Relaxed structures from a DFT study of interstitial H in GaP (F-43m)

They can include metastable forms and reference structures, such as a clean host or a free molecule. Learned potentials proposed many of the starting structures, and made any amorphous part.

A periodic cell (Ga128HP128, charge -1), relaxed in DD-r2SCAN (10.7% exact exchange):
257
Lattice="-10.888 10.888 10.888 10.888 -10.888 10.888 10.888 10.888 -10.888" pbc="T T T"
Ga 10.887 8.167 -8.164
Ga 8.166 10.888 -8.164
P 12.248 6.807 -6.804
P 9.527 9.527 -6.804
P 6.806 12.249 -6.804
Ga 8.164 8.165 -5.444
P 12.249 4.084 -4.083
P 9.524 6.79 -4.096
P 6.789 9.525 -4.096
P 4.084 12.249 -4.083
Ga 10.896 8.158 -2.757
Ga 8.158 10.896 -2.757
Ga 5.442 2.723 -2.724
Ga 10.886 2.724 -2.723
Ga 16.33 2.724 -2.722
Ga 2.722 5.443 -2.724
Ga 8.156 5.449 -2.717
Ga 13.606 5.45 -2.719
Ga 5.449 8.157 -2.717
Ga 2.723 10.887 -2.723
Ga 5.449 13.607 -2.719
Ga 2.723 16.331 -2.722
P 9.492 9.493 -1.461
P 6.805 1.362 -1.361
P 12.246 1.363 -1.359
P 17.693 1.361 -1.362
P 4.078 4.079 -1.361
P 9.526 4.083 -1.365
P 14.971 4.084 -1.361
P 1.362 6.806 -1.361
P 6.803 6.804 -1.35
P 12.249 6.811 -1.361
P 4.082 9.527 -1.365
P 1.362 12.247 -1.359
P 6.811 12.25 -1.361
P 4.084 14.972 -1.361
P 1.361 17.694 -1.362
Ga 5.444 0.001 0
Ga 10.886 0.002 0.002
Ga 16.332 0 -0.001
Ga 2.719 2.719 -0.001
Ga 8.165 2.727 0
Ga 13.611 2.724 0.002
Ga 0.001 5.445 0
Ga 5.443 5.443 -0.008
Ga 10.888 5.441 -0.001
Ga 2.726 8.166 0
Ga 8.196 8.197 0.008
Ga 0.001 10.886 0.002
Ga 5.441 10.889 -0.001
Ga 2.723 13.612 0.002
Ga -0.001 16.333 -0.001
Ga 10.59 10.591 0.297
H 9.6 9.601 1.288
P 1.359 -1.359 1.362
P 6.806 -1.36 1.36
P 17.694 -1.36 1.36
P -1.359 1.359 1.362
P 4.082 1.361 1.361
P 9.525 1.363 1.363
P 14.972 1.361 1.36
P 1.36 4.082 1.361
P 6.801 4.083 1.361
P 12.253 4.083 1.362
P -1.36 6.807 1.36
P 4.082 6.801 1.361
P 9.532 6.79 1.356
P 14.984 6.79 1.363
P 1.363 9.525 1.363
P 6.79 9.532 1.356
P 4.082 12.254 1.362
P 1.36 14.973 1.36
P 6.789 14.984 1.363
P -1.361 17.695 1.36
Ga 5.444 -2.719 2.722
Ga 10.887 -2.723 2.721
Ga 2.72 0.002 2.724
Ga 8.163 0.003 2.724
Ga 13.606 0.001 2.718
Ga 0.002 2.721 2.724
Ga 5.443 2.723 2.723
Ga 10.888 2.727 2.722
Ga 16.334 2.721 2.724
Ga -2.719 5.445 2.722
Ga 2.723 5.443 2.723
Ga 8.172 5.444 2.716
Ga 13.605 5.449 2.731
Ga 0.002 8.164 2.724
Ga 5.443 8.173 2.716
Ga 10.88 8.197 2.691
Ga 2.726 10.888 2.722
Ga 8.196 10.88 2.691
Ga 0 13.607 2.718
Ga 5.449 13.606 2.731
Ga 2.72 16.334 2.724
P 6.803 -4.08 4.084
P 4.085 -1.358 4.081
P 9.527 -1.36 4.082
P 14.965 -1.362 4.076
P 1.362 1.363 4.086
P 6.8 1.361 4.087
P 12.249 1.362 4.082
P -1.359 4.086 4.081
P 4.082 4.083 4.086
P 9.526 4.083 4.087
P 14.972 4.082 4.083
P -4.081 6.804 4.084
P 1.36 6.801 4.087
P 6.81 6.81 4.078
P 12.238 6.804 4.084
P -1.36 9.528 4.082
P 4.082 9.527 4.087
P 9.532 9.532 4.098
P 1.362 12.249 4.082
P 6.803 12.239 4.084
P -1.363 14.965 4.076
P 4.081 14.973 4.083
Ga 5.442 -5.443 5.446
Ga 2.723 -2.715 5.445
Ga 8.165 -2.719 5.444
Ga 13.608 -2.724 5.442
Ga -0.001 0 5.45
Ga 10.887 0.001 5.443
Ga 16.324 -0.003 5.436
Ga -2.715 2.724 5.445
Ga 8.165 2.723 5.445
Ga 13.611 2.723 5.445
Ga -5.443 5.442 5.446
Ga 5.449 5.45 5.439
Ga 10.895 5.443 5.445
Ga -2.719 8.166 5.444
Ga 2.723 8.165 5.445
Ga 8.172 8.173 5.445
Ga 13.605 8.157 5.439
Ga 0.001 10.888 5.443
Ga 5.443 10.896 5.445
Ga -2.724 13.609 5.442
Ga 2.722 13.612 5.445
Ga 8.156 13.606 5.439
Ga -0.003 16.325 5.436
Ga 10.885 -5.436 5.452
Ga 5.434 0.006 5.454
Ga 2.723 2.723 5.454
Ga 0.005 5.435 5.454
Ga -5.437 10.885 5.452
P 6.805 -6.803 6.806
P 12.249 -6.804 6.804
P 4.083 -4.081 6.805
P 9.525 -4.076 6.811
P 14.969 -4.083 6.803
P 1.374 -1.353 6.802
P 6.806 -1.358 6.803
P 12.248 -1.36 6.803
P -1.353 1.375 6.802
P 4.069 1.355 6.819
P 9.527 1.361 6.806
P -4.081 4.083 6.805
P 1.354 4.07 6.819
P 6.802 4.083 6.805
P 12.249 4.079 6.809
P -6.804 6.805 6.806
P -1.359 6.807 6.803
P 4.082 6.802 6.805
P 9.526 6.801 6.806
P -4.076 9.526 6.811
P 1.36 9.527 6.806
P 6.801 9.527 6.806
P -6.805 12.249 6.804
P -1.361 12.249 6.803
P 4.078 12.249 6.809
P -4.083 14.97 6.803
Ga 10.886 -8.164 8.164
Ga 8.164 -5.442 8.167
Ga 5.443 -2.715 8.164
Ga 10.888 -2.718 8.169
Ga 2.673 0.04 8.215
Ga 8.164 0.002 8.167
Ga 0.039 2.673 8.215
Ga 5.433 2.723 8.165
Ga 10.889 2.719 8.169
Ga -2.715 5.443 8.164
Ga 2.723 5.434 8.165
Ga 8.165 5.443 8.165
Ga -5.442 8.164 8.167
Ga 0.002 8.164 8.167
Ga 5.443 8.165 8.165
Ga 10.888 8.166 8.162
Ga -8.165 10.887 8.164
Ga -2.719 10.889 8.169
Ga 2.719 10.89 8.169
Ga 8.165 10.888 8.162
P 9.527 -6.803 9.528
P 6.803 -4.081 9.527
P 4.086 -1.353 9.514
P 9.526 -1.359 9.529
P 6.802 1.363 9.526
P -1.353 4.086 9.514
P 4.069 4.07 9.534
P 9.527 4.082 9.527
P -4.082 6.804 9.527
P 1.362 6.803 9.526
P 6.8 6.801 9.527
P -6.804 9.528 9.528
P -1.359 9.527 9.529
P 4.082 9.527 9.527
P 9.525 9.525 9.525
P 1.263 1.263 9.625
Ga 2.673 2.673 10.849
Ga 8.169 -8.169 10.888
Ga 5.451 -5.451 10.891
Ga 2.757 -2.73 10.88
Ga 8.164 -2.721 10.889
Ga 5.438 0 10.888
Ga 8.164 2.721 10.886
Ga -2.73 2.757 10.88
Ga -0.001 5.438 10.888
Ga 5.434 5.435 10.883
Ga -5.452 5.452 10.891
Ga -8.17 8.17 10.888
Ga -2.722 8.165 10.889
Ga 2.72 8.164 10.886
Ga 8.163 8.164 10.885
Ga 10.886 10.886 10.886
P 6.804 -1.361 12.249
P 4.086 1.375 12.241
P 9.526 1.359 12.247
P 1.374 4.086 12.241
P 6.806 4.086 12.247
P -1.361 6.804 12.249
P 4.085 6.807 12.246
P 1.359 9.527 12.247
P 6.812 -6.811 12.25
P 1.461 -1.395 12.284
P -1.396 1.461 12.284
P -6.811 6.812 12.25
Ga 5.444 -2.723 13.611
Ga 2.757 0.008 13.618
Ga 8.164 0 13.609
Ga 5.443 2.724 13.603
Ga 0.008 2.757 13.618
Ga -2.724 5.445 13.611
Ga 2.723 5.443 13.603
Ga 8.165 5.445 13.607
Ga 5.444 8.166 13.607
P 4.096 -1.363 14.986
P 1.361 1.362 14.965
P 6.803 1.361 14.97
P -1.364 4.096 14.986
P 4.083 4.083 14.969
P 1.36 6.804 14.97
P 6.803 6.804 14.968
Ga 0 0.001 16.335
Ga 2.718 2.719 16.326
Ga 5.442 5.442 16.331
P 1.365 -1.362 17.693
P -1.362 1.366 17.693
P 1.358 1.359 20.413

A periodic cell (Ga128HP128, charge +1), relaxed in r2SCAN:
257
Lattice="-10.9039 10.9039 10.9039 10.9039 -10.9039 10.9039 10.9039 10.9039 -10.9039" pbc="T T T"
Ga 10.903 8.176 -8.176
Ga 8.18 10.9 -8.181
P 6.815 6.815 -6.815
P 12.266 6.814 -6.814
P 9.541 9.54 -6.816
P 6.817 12.264 -6.816
Ga 5.453 5.455 -5.451
Ga 10.903 5.451 -5.451
Ga 8.178 8.177 -5.453
Ga 5.453 10.9 -5.454
P 6.816 4.092 -4.089
P 12.266 4.089 -4.089
P 4.088 6.815 -4.089
P 9.54 6.815 -4.091
P 6.814 9.539 -4.09
P 4.09 12.262 -4.088
Ga 5.459 2.738 -2.718
Ga 10.905 2.727 -2.726
Ga 2.727 5.455 -2.724
Ga 8.179 5.454 -2.726
Ga 13.63 5.451 -2.729
Ga 5.448 8.179 -2.729
Ga 10.903 8.177 -2.73
Ga 2.723 10.9 -2.724
Ga 8.179 10.899 -2.73
Ga 5.457 13.609 -2.72
Ga 2.693 16.275 -2.645
P 1.363 1.362 -1.362
P 6.816 1.365 -1.361
P 12.267 1.364 -1.362
P 17.717 1.363 -1.362
P 4.088 4.092 -1.361
P 9.54 4.088 -1.364
P 14.992 4.087 -1.365
P 1.362 6.815 -1.363
P 6.808 6.813 -1.369
P 12.265 6.813 -1.367
P 4.087 9.539 -1.363
P 9.539 9.538 -1.367
P 1.361 12.264 -1.36
P 6.82 12.257 -1.357
P 1.361 17.72 -1.358
P 4.103 14.953 -1.323
Ga 0.002 -0.003 0.003
Ga 5.456 0.007 0.008
Ga 10.907 0.003 0.002
Ga 2.728 2.728 0.002
Ga 8.18 2.728 0.003
Ga 13.632 2.724 -0.002
Ga 10.906 5.45 -0.006
Ga 0.001 5.452 0
Ga 5.451 5.454 0.002
Ga 2.724 8.177 0.001
Ga 8.163 8.182 -0.014
Ga -0.003 10.9 0.002
Ga 5.448 10.899 0.002
Ga 2.72 13.603 0.027
Ga -0.008 16.351 0.008
P 9.517 6.806 1.34
P 1.363 -1.364 1.365
P 6.817 -1.361 1.366
P 12.268 -1.362 1.364
P 17.719 -1.364 1.362
P -1.362 1.361 1.362
P 4.088 1.364 1.365
P 9.542 1.365 1.365
P 14.992 1.361 1.362
P 1.363 4.088 1.362
P 6.813 4.088 1.363
P 12.267 4.089 1.364
P -1.362 6.815 1.362
P 4.087 6.815 1.363
P 1.362 9.54 1.364
P 6.81 9.538 1.362
P -1.365 12.265 1.365
P 4.09 12.253 1.377
P 1.361 14.99 1.366
P -1.364 17.719 1.365
Ga 5.454 -2.723 2.73
Ga 10.912 -2.723 2.735
Ga 16.356 -2.726 2.726
Ga 2.727 0 2.728
Ga 8.18 0.003 2.73
Ga 13.631 -0.002 2.726
Ga 0.003 2.724 2.723
Ga 5.452 2.727 2.728
Ga 10.906 2.724 2.729
Ga 16.36 2.719 2.719
Ga -2.719 5.447 2.719
Ga 8.171 5.45 2.728
Ga 13.65 5.448 2.703
Ga 2.726 5.451 2.726
Ga 0.001 8.176 2.726
Ga 5.447 8.177 2.726
Ga 10.851 8.194 2.674
Ga -2.724 10.901 2.729
Ga 2.723 10.895 2.735
Ga 8.164 10.912 2.718
Ga -0.003 13.628 2.73
Ga 5.448 13.629 2.731
Ga -2.727 16.356 2.728
Ga 2.723 16.354 2.73
P 12.213 6.794 4.035
P 6.814 -4.087 4.091
P 12.271 -4.088 4.094
P 4.089 -1.363 4.09
P 9.541 -1.362 4.091
P 14.993 -1.364 4.089
P 1.364 1.362 4.088
P 6.815 1.364 4.09
P 12.267 1.361 4.09
P -1.36 4.086 4.088
P 4.088 4.089 4.089
P 9.541 4.089 4.089
P 14.991 4.084 4.088
P -4.084 6.817 4.088
P 1.363 6.814 4.089
P 6.81 6.813 4.088
P -1.361 9.54 4.09
P 4.088 9.536 4.094
P 9.526 9.547 4.083
P -4.089 12.266 4.089
P 1.362 12.266 4.091
P 6.81 12.268 4.092
P -1.365 14.992 4.09
P 4.087 14.993 4.091
Ga 0.008 -0.009 5.449
Ga -2.7 2.7 5.446
Ga -5.372 5.371 5.42
Ga 0.003 5.45 5.449
Ga 8.162 8.182 5.448
Ga 5.448 -5.449 5.451
Ga 10.903 -5.447 5.453
Ga 2.727 -2.728 5.451
Ga 8.178 -2.725 5.453
Ga 13.631 -2.725 5.454
Ga 5.452 0 5.453
Ga 10.903 -0.002 5.454
Ga 2.726 2.726 5.451
Ga 8.176 2.724 5.455
Ga 13.631 2.715 5.454
Ga 10.88 5.449 5.473
Ga 5.448 5.451 5.453
Ga -2.715 8.176 5.454
Ga 2.725 8.176 5.454
Ga -5.449 10.927 5.473
Ga 0.002 10.904 5.454
Ga 5.447 10.904 5.453
Ga -2.725 13.632 5.455
Ga 2.724 13.629 5.453
P 6.808 -6.808 6.817
P 12.265 -6.811 6.817
P 4.088 -4.089 6.815
P 9.54 -4.087 6.815
P 1.367 -1.367 6.815
P 6.815 -1.362 6.815
P 12.266 -1.364 6.816
P -1.35 1.349 6.817
P 4.089 1.363 6.813
P 9.54 1.361 6.815
P -4.05 4.049 6.83
P 1.364 4.089 6.813
P 6.812 4.087 6.814
P 12.265 4.084 6.813
P -1.358 6.814 6.816
P 4.088 6.815 6.815
P 9.522 6.815 6.815
P -4.084 9.542 6.813
P 1.363 9.541 6.816
P 6.81 9.542 6.817
P -6.816 12.286 6.815
P -1.362 12.268 6.815
P 4.087 12.267 6.815
P -6.606 6.605 7.025
Ga 10.905 -8.171 8.18
Ga 8.179 -5.451 8.176
Ga 5.453 -2.727 8.175
Ga 10.903 -2.726 8.179
Ga 2.726 0 8.173
Ga 8.177 -0.002 8.178
Ga 0.004 2.725 8.174
Ga 5.449 2.724 8.177
Ga 10.896 2.718 8.183
Ga -2.705 5.446 8.184
Ga 8.165 5.444 8.186
Ga 2.724 5.455 8.175
Ga 0.003 8.181 8.18
Ga 5.448 8.177 8.179
Ga 10.88 8.157 8.182
Ga -8.157 10.927 8.182
Ga -2.719 10.911 8.183
Ga 2.726 10.904 8.179
Ga 8.171 10.902 8.18
Ga 5.451 13.628 8.176
Ga -5.372 8.21 8.259
P 9.54 -6.814 9.542
P 6.816 -4.088 9.539
P 4.09 -1.362 9.537
P 9.539 -1.364 9.542
P 1.365 1.364 9.537
P 6.816 1.363 9.54
P -1.354 4.084 9.547
P 4.09 4.096 9.534
P 9.538 4.088 9.542
P 1.364 6.817 9.541
P 6.812 6.816 9.543
P -6.817 9.542 9.546
P -1.36 9.543 9.544
P 4.088 9.541 9.541
P 9.541 9.541 9.541
P -4.05 6.8 9.581
Ga 8.18 -8.181 10.902
Ga 5.459 -5.459 10.892
Ga 2.721 -2.722 10.889
Ga 8.179 -2.729 10.902
Ga -0.009 0.008 10.891
Ga 5.454 -0.002 10.897
Ga -2.727 2.726 10.904
Ga 2.722 2.741 10.889
Ga 8.175 2.723 10.907
Ga -5.447 5.446 10.925
Ga 0.004 5.456 10.905
Ga 5.449 5.453 10.906
Ga -8.177 8.176 10.915
Ga -2.7 8.184 10.931
Ga 2.726 8.179 10.905
Ga 8.176 8.175 10.906
Ga 5.452 10.902 10.903
P 4.088 -4.089 12.248
P 4.098 1.386 12.244
P 6.816 -6.816 12.265
P 1.356 -1.357 12.253
P 6.815 -1.363 12.268
P -1.365 1.364 12.266
P -4.084 4.084 12.277
P 1.365 4.093 12.266
P 6.816 4.09 12.267
P -6.814 6.814 12.272
P -1.349 6.813 12.281
P 4.089 6.817 12.267
Ga 5.455 -2.747 13.607
Ga 2.709 0.053 13.578
Ga -0.009 2.739 13.622
Ga 5.454 2.733 13.632
Ga -2.725 5.456 13.635
Ga 2.726 5.457 13.63
P 4.109 -1.309 14.939
P 1.356 1.377 14.987
P -1.365 4.093 14.996
P 4.09 4.093 14.992
Ga 2.391 -2.391 16.021
Ga -0.053 0.052 16.34
Ga -2.741 2.741 16.352
Ga 2.721 2.741 16.352
H 3.476 -3.478 17.108
P 1.309 -1.309 17.74
P -1.387 1.386 17.728

A periodic cell (Ga128HP128, charge -1), relaxed in r2SCAN:
257
Lattice="-10.9039 10.9039 10.9039 10.9039 -10.9039 10.9039 10.9039 10.9039 -10.9039" pbc="T T T"
Ga 10.903 8.179 -8.176
Ga 8.178 10.904 -8.176
P 12.266 6.816 -6.813
P 9.541 9.541 -6.814
P 6.816 12.267 -6.813
Ga 8.176 8.177 -5.452
P 12.267 4.09 -4.089
P 9.538 6.799 -4.102
P 6.799 9.539 -4.102
P 4.09 12.267 -4.089
Ga 10.912 8.17 -2.762
Ga 8.17 10.912 -2.762
Ga 5.45 2.726 -2.728
Ga 10.902 2.728 -2.727
Ga 16.354 2.728 -2.726
Ga 2.726 5.451 -2.728
Ga 8.168 5.457 -2.721
Ga 13.626 5.458 -2.723
Ga 5.457 8.168 -2.721
Ga 2.727 10.902 -2.727
Ga 5.458 13.627 -2.723
Ga 2.727 16.355 -2.726
P 9.506 9.507 -1.464
P 6.815 1.364 -1.363
P 12.264 1.365 -1.361
P 17.719 1.363 -1.364
P 4.084 4.085 -1.363
P 9.54 4.089 -1.367
P 14.993 4.09 -1.363
P 1.364 6.816 -1.363
P 6.813 6.814 -1.352
P 12.267 6.822 -1.363
P 4.089 9.54 -1.367
P 1.364 12.265 -1.361
P 6.821 12.267 -1.363
P 4.09 14.993 -1.363
P 1.363 17.72 -1.364
Ga 5.452 0.001 0
Ga 10.901 0.002 0.002
Ga 16.356 0 -0.001
Ga 2.723 2.723 -0.002
Ga 8.177 2.731 0
Ga 13.631 2.728 0.002
Ga 10.904 5.449 -0.001
Ga 0.001 5.453 0
Ga 5.451 5.451 -0.008
Ga 2.73 8.178 0
Ga 8.208 8.209 0.008
Ga 0.001 10.902 0.002
Ga 5.449 10.905 -0.001
Ga 2.727 13.631 0.002
Ga -0.001 16.357 -0.001
Ga 10.608 10.609 0.296
H 9.616 9.616 1.288
P 1.361 -1.361 1.364
P 6.816 -1.362 1.362
P 17.72 -1.362 1.362
P -1.361 1.361 1.364
P 4.088 1.363 1.363
P 9.539 1.365 1.365
P 14.994 1.363 1.362
P 1.362 4.088 1.363
P 6.811 4.089 1.363
P 12.271 4.089 1.364
P -1.362 6.817 1.362
P 4.088 6.811 1.363
P 9.546 6.801 1.358
P 15.006 6.799 1.366
P 1.365 9.539 1.365
P 6.8 9.546 1.358
P 4.089 12.271 1.364
P 1.362 14.995 1.362
P 6.799 15.006 1.366
P -1.363 17.72 1.362
Ga 5.452 -2.723 2.726
Ga 10.903 -2.727 2.725
Ga 2.724 0.002 2.728
Ga 8.175 0.003 2.728
Ga 13.626 0.001 2.722
Ga 0.002 2.725 2.728
Ga 5.451 2.728 2.727
Ga 10.903 2.731 2.726
Ga 16.358 2.725 2.728
Ga -2.723 5.452 2.726
Ga 2.727 5.451 2.727
Ga 8.184 5.451 2.719
Ga 13.625 5.457 2.736
Ga 0.002 8.176 2.728
Ga 5.451 8.185 2.719
Ga 10.896 8.209 2.695
Ga 2.73 10.904 2.726
Ga 8.208 10.897 2.695
Ga 0 13.627 2.722
Ga 5.457 13.626 2.736
Ga 2.724 16.358 2.728
P 6.813 -4.086 4.09
P 4.091 -1.36 4.087
P 9.541 -1.362 4.088
P 14.987 -1.364 4.082
P 1.364 1.364 4.092
P 6.81 1.363 4.093
P 12.267 1.364 4.088
P -1.361 4.091 4.087
P 4.088 4.089 4.092
P 9.54 4.089 4.093
P 14.994 4.088 4.089
P -4.087 6.814 4.09
P 1.362 6.811 4.093
P 6.82 6.82 4.084
P 12.256 6.814 4.09
P -1.362 9.542 4.088
P 4.088 9.541 4.093
P 9.546 9.546 4.103
P 1.364 12.267 4.088
P 6.813 12.256 4.09
P -1.365 14.987 4.082
P 4.087 14.995 4.089
Ga 13.628 -2.728 5.45
Ga 16.348 -0.003 5.444
Ga 5.457 5.458 5.447
Ga 13.625 8.168 5.447
Ga -2.728 13.629 5.45
Ga 8.168 13.626 5.447
Ga -0.004 16.348 5.444
Ga 5.45 -5.45 5.454
Ga 10.9 -5.444 5.46
Ga 2.727 -2.719 5.453
Ga 8.177 -2.723 5.452
Ga -0.001 0 5.458
Ga 5.442 0.006 5.462
Ga 10.903 0.001 5.451
Ga -2.719 2.728 5.453
Ga 2.727 2.727 5.462
Ga 8.177 2.728 5.453
Ga 13.631 2.726 5.454
Ga 0.005 5.443 5.462
Ga -5.451 5.45 5.454
Ga 10.911 5.451 5.453
Ga -2.723 8.178 5.452
Ga 2.727 8.177 5.453
Ga 8.184 8.185 5.453
Ga -5.445 10.901 5.46
Ga 0.001 10.904 5.451
Ga 5.451 10.912 5.453
Ga 2.726 13.632 5.454
P 6.814 -6.813 6.816
P 12.267 -6.814 6.814
P 4.089 -4.087 6.815
P 9.539 -4.081 6.821
P 14.991 -4.089 6.813
P 1.376 -1.355 6.812
P 6.816 -1.36 6.813
P 12.266 -1.362 6.813
P -1.355 1.377 6.812
P 4.075 1.357 6.829
P 9.541 1.363 6.816
P -4.087 4.089 6.815
P 1.356 4.075 6.829
P 6.812 4.089 6.815
P 12.267 4.085 6.819
P -6.814 6.815 6.816
P -1.361 6.817 6.813
P 4.088 6.812 6.815
P 9.54 6.811 6.815
P -4.082 9.54 6.821
P 1.362 9.541 6.816
P 6.811 9.541 6.815
P -6.815 12.267 6.814
P -1.363 12.267 6.813
P 4.084 12.267 6.819
P -4.09 14.992 6.813
Ga 10.902 -8.176 8.176
Ga 8.175 -5.449 8.179
Ga 5.451 -2.719 8.176
Ga 10.904 -2.722 8.181
Ga 2.677 0.04 8.227
Ga 8.176 0.002 8.179
Ga 0.039 2.677 8.227
Ga 5.441 2.727 8.177
Ga 10.905 2.723 8.181
Ga 2.727 5.442 8.177
Ga -2.719 5.451 8.176
Ga 8.177 5.451 8.177
Ga -5.45 8.176 8.179
Ga 0.002 8.176 8.179
Ga 5.451 8.177 8.177
Ga 10.903 8.178 8.174
Ga -8.177 10.902 8.176
Ga -2.723 10.904 8.181
Ga 2.723 10.906 8.181
Ga 8.177 10.904 8.174
P 9.541 -6.813 9.542
P 6.813 -4.087 9.541
P 4.092 -1.355 9.527
P 9.54 -1.361 9.543
P 6.812 1.364 9.54
P -1.355 4.092 9.527
P 4.075 4.075 9.548
P 9.541 4.088 9.541
P -4.088 6.814 9.541
P 1.364 6.812 9.54
P 6.81 6.811 9.541
P -6.814 9.542 9.542
P -1.361 9.54 9.543
P 4.088 9.541 9.541
P 9.539 9.539 9.539
P 1.263 1.264 9.64
Ga 8.181 -8.181 10.904
Ga 5.459 -5.46 10.907
Ga 2.761 -2.734 10.896
Ga 8.176 -2.725 10.905
Ga 5.446 0 10.904
Ga 2.677 2.677 10.864
Ga 8.176 2.725 10.902
Ga -2.734 2.762 10.896
Ga -0.001 5.446 10.904
Ga 5.442 5.443 10.898
Ga -5.46 5.46 10.907
Ga -8.182 8.182 10.904
Ga -2.726 8.177 10.905
Ga 2.724 8.176 10.902
Ga 8.175 8.176 10.901
Ga 10.901 10.902 10.902
P 6.822 -6.821 12.268
P 1.463 -1.397 12.301
P 6.814 -1.363 12.267
P 4.091 1.377 12.259
P 9.54 1.361 12.265
P -1.398 1.464 12.301
P 1.376 4.092 12.259
P 6.816 4.091 12.264
P -6.821 6.822 12.268
P -1.363 6.814 12.267
P 4.091 6.817 12.264
P 1.361 9.54 12.265
Ga 5.452 -2.727 13.631
Ga 2.761 0.008 13.638
Ga 8.176 0 13.629
Ga 5.451 2.728 13.623
Ga 0.008 2.762 13.638
Ga -2.728 5.453 13.631
Ga 2.727 5.451 13.623
Ga 8.177 5.452 13.627
Ga 5.452 8.178 13.627
P 4.102 -1.365 15.009
P 1.363 1.364 14.987
P 6.813 1.363 14.992
P -1.366 4.103 15.009
P 4.089 4.089 14.991
P 1.362 6.814 14.992
P 6.813 6.814 14.99
Ga 2.722 2.723 16.35
Ga 0 0.001 16.359
Ga 5.45 5.45 16.355
P 1.367 -1.364 17.719
P -1.364 1.368 17.719
P 1.36 1.361 20.443
